Relaxed structures: Im-3m Fe(100) on Pnma CaSnO3(010)

4 cells of Fe(100) on 1 of CaSnO3(010), with [010] along [001]; the film is strained by −0.5% and −3.5% in the plane and +2.2% along its normal. The learned potential PET-MAD placed the film on the substrate, for up to three pairs of terminations. DFT then relaxed up to 6 Å on each side of the interface, with the rest of the substrate held and the rest of the film rigid, and the same atoms of each slab alone.

The interface (Ca10Fe36O30Sn10), relaxed in r2SCAN+rVV10:
86
Lattice="5.5101 0 0 0 5.6828 0 0 0 46.08" pbc="T T F"
O 3.226 2.615 7.079
O 5.038 5.455 7.08
Ca 2.883 0.353 7.268
Ca 5.385 3.196 7.269
O 1.038 1.751 8.645
O 1.718 4.591 8.645
Sn 0.018 0.011 9.037
Sn 2.738 2.852 9.036
O 3.804 1.102 9.457
O 4.463 3.944 9.457
O 0.571 0.222 11.011
Ca 5.439 2.531 11.025
O 2.184 3.063 11.011
Ca 2.826 5.372 11.025
O 3.842 1.141 12.554
O 4.423 3.982 12.554
Sn 0 0 12.979
Sn 2.755 2.841 12.979
O 1.087 1.7 13.405
O 1.668 4.542 13.405
Ca 2.678 0.306 14.95
O 3.325 2.624 14.95
Ca 0.077 3.147 14.95
O 4.94 5.465 14.95
O 1.087 1.7 16.496
O 1.668 4.542 16.496
Sn 0 0 16.922
Sn 2.755 2.841 16.922
O 3.842 1.141 17.347
O 4.423 3.982 17.347
O 0.57 0.218 18.893
Ca 5.433 2.535 18.893
O 2.185 3.059 18.893
Ca 2.832 5.377 18.893
O 3.834 1.144 20.456
O 4.432 3.985 20.456
Sn 5.502 0.016 20.869
Sn 2.764 2.857 20.869
O 1.081 1.725 21.198
O 1.674 4.567 21.198
Ca 2.681 0.32 22.705
Ca 0.075 3.162 22.705
O 3.387 2.632 22.88
O 4.879 5.473 22.88
O 1.194 1.631 24.012
O 1.561 4.474 24.012
Sn 0.205 0.069 24.817
Sn 2.549 2.911 24.817
O 2.693 0.409 26.049
O 0.061 3.251 26.048
Fe 4.116 0.257 27.229
Fe 4.147 3.099 27.229
Fe 1.444 0.29 27.385
Fe 1.31 3.131 27.385
Fe 2.768 1.718 28.897
Fe 5.484 1.681 28.887
Fe 2.778 4.522 28.887
Fe 5.494 4.559 28.896
Fe 1.375 0.281 30.357
Fe 4.131 0.278 30.367
Fe 1.377 3.123 30.357
Fe 4.131 3.12 30.368
Fe 0 1.7 31.832
Fe 2.752 1.704 31.833
Fe 0 4.545 31.833
Fe 2.752 4.541 31.832
Fe 1.376 0.281 33.299
Fe 4.131 0.281 33.299
Fe 1.376 3.123 33.299
Fe 4.131 3.123 33.299
Fe 2.754 1.702 34.758
Fe 5.509 1.702 34.758
Fe 2.754 4.543 34.758
Fe 5.509 4.543 34.758
Fe 1.376 0.281 36.216
Fe 4.131 0.281 36.216
Fe 1.376 3.123 36.216
Fe 4.131 3.123 36.216
Fe 2.754 1.702 37.675
Fe 5.509 1.702 37.675
Fe 2.754 4.543 37.675
Fe 5.509 4.543 37.675
Fe 1.376 0.281 39.134
Fe 4.131 0.281 39.134
Fe 1.376 3.123 39.134
Fe 4.131 3.123 39.134

The strained slab of Im-3m Fe(100) alone (Fe36), relaxed in r2SCAN+rVV10:
36
Lattice="5.5101 0 0 0 5.6828 0 0 0 25.6" pbc="T T F"
Fe 1.373 0.29 6.952
Fe 4.128 0.29 6.952
Fe 1.373 3.131 6.952
Fe 4.128 3.131 6.952
Fe 2.751 1.711 8.38
Fe 5.505 1.711 8.38
Fe 2.751 4.552 8.38
Fe 5.505 4.552 8.38
Fe 1.373 0.29 9.865
Fe 4.128 0.29 9.865
Fe 1.373 3.132 9.865
Fe 4.128 3.132 9.865
Fe 2.751 1.711 11.33
Fe 5.506 1.711 11.33
Fe 2.751 4.552 11.33
Fe 5.506 4.552 11.33
Fe 1.373 0.29 12.8
Fe 4.128 0.29 12.8
Fe 1.373 3.132 12.8
Fe 4.128 3.132 12.8
Fe 2.751 1.711 14.259
Fe 5.506 1.711 14.259
Fe 2.751 4.552 14.259
Fe 5.506 4.552 14.259
Fe 1.373 0.29 15.717
Fe 4.128 0.29 15.717
Fe 1.373 3.132 15.717
Fe 4.128 3.132 15.717
Fe 2.751 1.711 17.176
Fe 5.506 1.711 17.176
Fe 2.751 4.552 17.176
Fe 5.506 4.552 17.176
Fe 1.373 0.29 18.635
Fe 4.128 0.29 18.635
Fe 1.373 3.132 18.635
Fe 4.128 3.132 18.635
